Relaxed structures: F-43m TbNiSb(110) on Cmcm CaSO4(100)

3 cells of TbNiSb(110) on 2 of CaSO4(100), with [001] along [010]; the film is strained by +4.1% and −2.1% in the plane and −0.7% along its normal. The learned potential PET-MAD placed the film on the substrate, for up to three pairs of terminations. DFT then relaxed up to 6 Å on each side of the interface, with the rest of the substrate held and the rest of the film rigid, and the same atoms of each slab alone.

The interface (24 Ca, 30 Ni, 96 O, 24 S, 30 Sb and 30 Tb atoms), relaxed in r2SCAN+rVV10:
234
Lattice="6.1802 0 0 0 13.9425 0 0 0 56" pbc="T T F"
O 6.127 1.747 7.101
O 0.054 5.233 7.103
O 6.127 8.718 7.101
O 0.054 12.204 7.103
O 1.854 0.574 8.109
O 1.854 2.918 8.112
O 4.328 4.059 8.112
O 4.326 6.402 8.116
O 1.854 7.545 8.109
O 1.854 9.889 8.112
O 4.328 11.03 8.112
O 4.326 13.373 8.116
S 0.934 1.746 8.17
S 5.246 5.231 8.174
S 0.934 8.717 8.17
S 5.246 12.202 8.174
Ca 4.066 1.745 8.348
Ca 2.111 5.231 8.347
Ca 4.066 8.716 8.348
Ca 2.111 12.203 8.347
O 0.186 1.744 9.463
O 5.996 5.231 9.465
O 0.186 8.715 9.463
O 5.996 12.202 9.465
O 3.147 1.741 10.555
O 3.034 5.231 10.555
O 3.147 8.712 10.555
O 3.034 12.202 10.555
O 4.911 0.56 11.737
Ca 0.917 1.743 11.729
S 4.026 1.743 11.745
O 4.91 2.926 11.735
O 1.27 4.045 11.734
S 2.154 5.229 11.745
Ca 5.262 5.229 11.73
O 1.269 6.411 11.738
O 4.911 7.532 11.737
Ca 0.917 8.714 11.729
S 4.026 8.714 11.745
O 4.91 9.897 11.735
O 1.27 11.017 11.734
S 2.154 12.2 11.745
Ca 5.262 12.201 11.73
O 1.269 13.383 11.738
O 3.157 1.743 12.938
O 3.023 5.228 12.938
O 3.157 8.714 12.938
O 3.023 12.2 12.938
O 0.067 1.743 14.034
O 6.114 5.228 14.034
O 0.067 8.714 14.034
O 6.114 12.2 14.034
O 1.824 0.563 15.222
S 0.94 1.743 15.222
Ca 4.013 1.743 15.222
O 1.824 2.922 15.222
O 4.356 4.049 15.222
Ca 2.167 5.228 15.222
S 5.24 5.228 15.222
O 4.356 6.408 15.222
O 1.824 7.535 15.222
S 0.94 8.714 15.222
Ca 4.013 8.714 15.222
O 1.824 9.894 15.222
O 4.356 11.02 15.222
Ca 2.167 12.2 15.222
S 5.24 12.2 15.222
O 4.356 13.379 15.222
O 0.067 1.743 16.41
O 6.114 5.228 16.41
O 0.067 8.714 16.41
O 6.114 12.2 16.41
O 3.157 1.743 17.506
O 3.023 5.228 17.506
O 3.157 8.714 17.506
O 3.023 12.2 17.506
O 4.914 0.563 18.695
Ca 0.923 1.743 18.695
S 4.03 1.743 18.695
O 4.914 2.922 18.695
O 1.266 4.049 18.695
S 2.15 5.228 18.695
Ca 5.257 5.228 18.695
O 1.266 6.408 18.695
O 4.914 7.535 18.695
Ca 0.923 8.714 18.695
S 4.03 8.714 18.695
O 4.914 9.894 18.695
O 1.266 11.02 18.695
S 2.15 12.2 18.695
Ca 5.257 12.2 18.695
O 1.266 13.379 18.695
O 3.157 1.743 19.883
O 3.023 5.228 19.883
O 3.157 8.714 19.883
O 3.023 12.2 19.883
O 0.067 1.743 20.979
O 6.114 5.228 20.979
O 0.067 8.714 20.979
O 6.114 12.2 20.979
Ca 4.02 1.742 22.132
O 1.832 2.928 22.149
Ca 2.159 5.227 22.131
O 1.828 0.559 22.166
S 0.947 1.746 22.167
O 4.35 4.043 22.155
S 5.234 5.226 22.17
O 4.35 6.41 22.167
O 1.832 7.525 22.155
S 0.935 8.7 22.178
Ca 4.003 8.713 22.178
O 1.815 9.89 22.199
O 4.362 11.018 22.192
Ca 2.173 12.197 22.168
S 5.246 12.206 22.181
O 4.352 13.384 22.166
O 0.074 1.754 23.362
O 6.105 5.222 23.365
O 0.058 8.671 23.369
O 6.123 12.223 23.372
O 3.15 1.791 24.368
O 2.993 5.19 24.379
O 3.086 8.625 24.476
O 3.054 12.266 24.457
O 4.875 0.545 25.548
O 4.871 9.924 25.489
S 4.004 1.735 25.565
S 2.142 5.227 25.579
O 1.268 6.415 25.592
S 3.974 8.763 25.646
O 1.304 10.997 25.575
S 2.194 12.172 25.648
Ca 0.869 1.731 25.665
O 4.887 2.913 25.661
O 1.257 4.05 25.663
Ca 5.26 5.248 25.682
Ca 0.857 8.716 25.735
O 4.852 7.582 25.787
Ca 5.315 12.187 25.752
O 1.306 13.35 25.763
O 3.059 1.69 26.716
O 3.087 5.256 26.73
O 3.094 8.92 26.843
O 3.103 12.074 26.83
Tb 3.046 10.528 28.771
Sb 6.145 10.573 28.823
Sb 6.152 1.242 28.885
Sb 6.101 5.88 28.867
Tb 3.018 1.249 28.984
Tb 2.977 5.905 28.965
Ni 1.42 3.58 29.137
Ni 1.384 8.228 29.076
Ni 1.43 12.85 29.104
Sb 3.073 3.579 31.114
Tb 6.132 3.573 31.143
Ni 4.571 5.894 31.132
Tb 6.114 8.217 31.094
Sb 3.051 8.253 31.078
Ni 4.55 10.539 31.068
Sb 3.077 12.827 31.074
Tb 6.138 12.868 31.118
Ni 4.586 1.251 31.156
Tb 3.038 1.236 33.315
Sb 6.148 1.244 33.33
Ni 1.548 3.572 33.333
Tb 3.03 5.907 33.318
Sb 6.138 5.906 33.322
Ni 1.527 8.228 33.314
Tb 3.034 10.543 33.308
Sb 6.135 10.538 33.307
Ni 1.542 12.857 33.322
Ni 4.623 1.25 35.519
Sb 3.063 3.571 35.518
Tb 6.136 3.573 35.52
Ni 4.623 5.897 35.519
Sb 3.063 8.219 35.518
Tb 6.136 8.22 35.52
Ni 4.623 10.545 35.519
Sb 3.063 12.866 35.518
Tb 6.136 12.868 35.52
Tb 3.046 1.249 37.736
Sb 6.153 1.248 37.734
Ni 1.533 3.574 37.735
Tb 3.046 5.896 37.736
Sb 6.153 5.895 37.734
Ni 1.533 8.221 37.735
Tb 3.046 10.544 37.736
Sb 6.153 10.543 37.734
Ni 1.533 12.868 37.735
Ni 4.623 1.25 39.952
Sb 3.063 3.571 39.95
Tb 6.136 3.573 39.952
Ni 4.623 5.897 39.952
Sb 3.063 8.219 39.95
Tb 6.136 8.22 39.952
Ni 4.623 10.545 39.952
Sb 3.063 12.866 39.95
Tb 6.136 12.868 39.952
Tb 3.046 1.249 42.169
Sb 6.153 1.248 42.167
Ni 1.533 3.574 42.168
Tb 3.046 5.896 42.169
Sb 6.153 5.895 42.167
Ni 1.533 8.221 42.168
Tb 3.046 10.544 42.169
Sb 6.153 10.543 42.167
Ni 1.533 12.868 42.168
Ni 4.623 1.25 44.385
Sb 3.063 3.571 44.383
Tb 6.136 3.573 44.385
Ni 4.623 5.897 44.385
Sb 3.063 8.219 44.383
Tb 6.136 8.22 44.385
Ni 4.623 10.545 44.385
Sb 3.063 12.866 44.383
Tb 6.136 12.868 44.385
Tb 3.038 1.247 46.589
Sb 6.154 1.248 46.611
Ni 1.511 3.571 46.59
Tb 3.038 5.894 46.589
Sb 6.154 5.895 46.611
Ni 1.511 8.218 46.59
Tb 3.038 10.542 46.589
Sb 6.154 10.543 46.611
Ni 1.511 12.865 46.59
Ni 4.521 1.244 48.648
Ni 4.521 5.892 48.648
Ni 4.521 10.539 48.648
Tb 6.17 3.571 48.795
Tb 6.17 8.219 48.795
Tb 6.17 12.866 48.795
Sb 3.108 3.569 48.866
Sb 3.108 8.216 48.866
Sb 3.108 12.864 48.866

The strained slab of F-43m TbNiSb(110) alone (30 Ni, 30 Sb and 30 Tb atoms), relaxed in r2SCAN+rVV10:
90
Lattice="6.1802 0 0 0 13.9425 0 0 0 33.6" pbc="T T F"
Sb 6.071 1.232 6.776
Sb 6.072 5.88 6.776
Sb 6.072 10.527 6.776
Tb 2.962 1.232 6.893
Tb 2.962 5.88 6.893
Tb 2.962 10.527 6.893
Ni 1.38 3.555 7.042
Ni 1.38 8.203 7.042
Ni 1.38 12.85 7.042
Sb 2.982 3.556 9.044
Tb 6.043 3.556 9.047
Sb 2.982 8.204 9.044
Tb 6.043 8.204 9.047
Sb 2.982 12.851 9.044
Tb 6.043 12.851 9.047
Ni 4.462 1.232 9.061
Ni 4.462 5.88 9.061
Ni 4.462 10.527 9.061
Tb 2.938 1.232 11.264
Sb 6.048 1.233 11.265
Ni 1.446 3.556 11.27
Tb 2.938 5.88 11.264
Sb 6.048 5.88 11.265
Ni 1.446 8.204 11.27
Tb 2.938 10.527 11.264
Sb 6.048 10.528 11.265
Ni 1.446 12.851 11.27
Ni 4.529 1.234 13.467
Sb 2.968 3.556 13.466
Tb 6.041 3.557 13.467
Ni 4.529 5.882 13.467
Sb 2.968 8.203 13.466
Tb 6.041 8.205 13.467
Ni 4.529 10.529 13.467
Sb 2.968 12.851 13.466
Tb 6.041 12.852 13.467
Tb 2.951 1.233 15.684
Sb 6.058 1.232 15.682
Ni 1.439 3.558 15.683
Tb 2.951 5.881 15.684
Sb 6.058 5.879 15.682
Ni 1.439 8.206 15.683
Tb 2.951 10.528 15.684
Sb 6.058 10.527 15.682
Ni 1.439 12.853 15.683
Ni 4.529 1.234 17.9
Sb 2.968 3.556 17.898
Tb 6.041 3.557 17.9
Ni 4.529 5.882 17.9
Sb 2.968 8.203 17.898
Tb 6.041 8.205 17.9
Ni 4.529 10.529 17.9
Sb 2.968 12.851 17.898
Tb 6.041 12.852 17.9
Tb 2.951 1.233 20.117
Sb 6.058 1.232 20.115
Ni 1.439 3.558 20.116
Tb 2.951 5.881 20.117
Sb 6.058 5.879 20.115
Ni 1.439 8.206 20.116
Tb 2.951 10.528 20.117
Sb 6.058 10.527 20.115
Ni 1.439 12.853 20.116
Ni 4.529 1.234 22.332
Sb 2.968 3.556 22.331
Tb 6.041 3.557 22.333
Ni 4.529 5.882 22.332
Sb 2.968 8.203 22.331
Tb 6.041 8.205 22.333
Ni 4.529 10.529 22.332
Sb 2.968 12.851 22.331
Tb 6.041 12.852 22.333
Tb 2.943 1.231 24.537
Ni 1.416 3.555 24.538
Tb 2.943 5.879 24.537
Ni 1.416 8.203 24.538
Tb 2.943 10.526 24.537
Ni 1.416 12.85 24.538
Sb 6.059 1.232 24.559
Sb 6.059 5.88 24.559
Sb 6.059 10.527 24.559
Ni 4.426 1.229 26.596
Ni 4.426 5.876 26.596
Ni 4.426 10.524 26.596
Tb 6.075 3.556 26.743
Tb 6.075 8.203 26.743
Tb 6.075 12.851 26.743
Sb 3.013 3.553 26.814
Sb 3.013 8.201 26.814
Sb 3.013 12.848 26.814
